Relaxed structures: P-3m1 Ti2O(0001) on Pm-3m ScPd3(111)

4 cells of Ti2O(0001) on 1 of ScPd3(111), with [1-210] along [10-1]; the film is strained by −4.9% and −4.9% in the plane and +3.6% along its normal. The learned potential PET-MAD placed the film on the substrate, for up to three pairs of terminations. DFT then relaxed up to 6 Å on each side of the interface, with the rest of the substrate held and the rest of the film rigid, and the same atoms of each slab alone.

The interface (12 O, 18 Pd, 6 Sc and 24 Ti atoms), relaxed in r2SCAN+rVV10:
60
Lattice="5.6084 0 0 -2.8042 4.857 0 0 0 40.32" pbc="T T F"
Pd -0.003 1.642 6.648
Pd -1.388 4.039 6.648
Pd 1.379 4.04 6.65
Sc 2.801 1.623 6.723
Pd 1.398 0.812 8.91
Pd 4.206 0.811 8.91
Sc -0.006 3.239 8.881
Pd 2.8 3.243 8.911
Sc 0 0 11.188
Pd 2.804 0 11.188
Pd -1.402 2.429 11.188
Pd 1.402 2.429 11.188
Pd 0 1.619 13.477
Sc 2.804 1.619 13.477
Pd -1.402 4.048 13.477
Pd 1.402 4.048 13.477
Sc 0.002 3.233 15.738
Pd 1.424 0.817 15.768
Pd 4.188 0.816 15.767
Pd 2.806 3.21 15.768
Sc 2.806 4.851 17.774
Pd 2.806 0.008 18.213
Pd 1.42 2.412 18.215
Pd 4.194 2.413 18.215
Ti 0 1.58 20.426
Ti 2.802 1.603 20.37
Ti -1.418 4.041 20.427
Ti 1.422 4.043 20.423
Ti 1.407 0.792 22.66
Ti 4.202 0.793 22.657
Ti 0.001 3.219 22.659
Ti 2.805 3.214 22.659
O 1.401 2.41 24.026
O 4.208 2.41 24.026
O 0 4.836 24.027
O 2.804 4.838 24.024
Ti 0 1.6 25.389
Ti 2.804 1.6 25.389
Ti -1.403 4.029 25.39
Ti 1.402 4.028 25.389
Ti 1.402 0.79 27.629
Ti 4.206 0.79 27.629
Ti 0 3.219 27.629
Ti 2.804 3.219 27.629
O 1.402 2.409 28.99
O 4.206 2.409 28.99
O 0 4.837 28.99
O 2.804 4.837 28.99
Ti 0.001 1.599 30.326
Ti 2.805 1.599 30.326
Ti -1.401 4.027 30.326
Ti 1.403 4.027 30.326
Ti 1.398 0.788 32.698
Ti 4.203 0.788 32.698
Ti -0.004 3.217 32.698
Ti 2.8 3.217 32.698
O 1.399 2.406 33.652
O 4.203 2.406 33.652
O -0.003 4.835 33.652
O 2.801 4.835 33.652

The strained slab of P-3m1 Ti2O(0001) alone (12 O and 24 Ti atoms), relaxed in r2SCAN+rVV10:
36
Lattice="5.6084 0 0 -2.8042 4.857 0 0 0 26.88" pbc="T T F"
Ti -0.007 1.594 6.783
Ti 2.793 1.628 7.014
Ti -1.445 4.002 7.013
Ti 1.418 4.008 7
Ti 1.388 0.784 9.195
Ti 4.217 0.784 9.191
Ti -0.001 3.193 9.191
Ti 2.8 3.207 9.259
O 1.39 2.393 10.578
O 4.21 2.393 10.576
O -0.003 4.826 10.561
O 2.8 4.835 10.578
Ti -0.003 1.587 11.941
Ti 2.801 1.585 11.938
Ti -1.404 4.017 11.938
Ti 1.396 4.017 11.937
Ti 1.398 0.777 14.18
Ti 4.202 0.777 14.18
Ti -0.004 3.206 14.18
Ti 2.8 3.206 14.18
O 1.398 2.396 15.54
O 4.202 2.396 15.54
O -0.004 4.824 15.54
O 2.8 4.824 15.54
Ti -0.003 1.586 16.876
Ti 2.801 1.586 16.876
Ti -1.405 4.014 16.876
Ti 1.399 4.014 16.876
Ti 1.394 0.775 19.248
Ti 4.199 0.775 19.248
Ti -0.008 3.204 19.248
Ti 2.797 3.204 19.248
O 1.395 2.393 20.203
O 4.199 2.393 20.203
O -0.007 4.821 20.203
O 2.797 4.821 20.203
